Relaxed crystal structures

CaMgF4 (I41/a), relaxed in PBE:
{"group": "I4_1/a", "origin": 2, "cell": {"a": 5.302, "c": 11.103}, "sites": [["Ca", "4a", 0, 0.25, 0.125], ["Mg", "4b", 0, 0.25, 0.625], ["F", "16f", 0.1799, -0.0052, 0.7135]]}
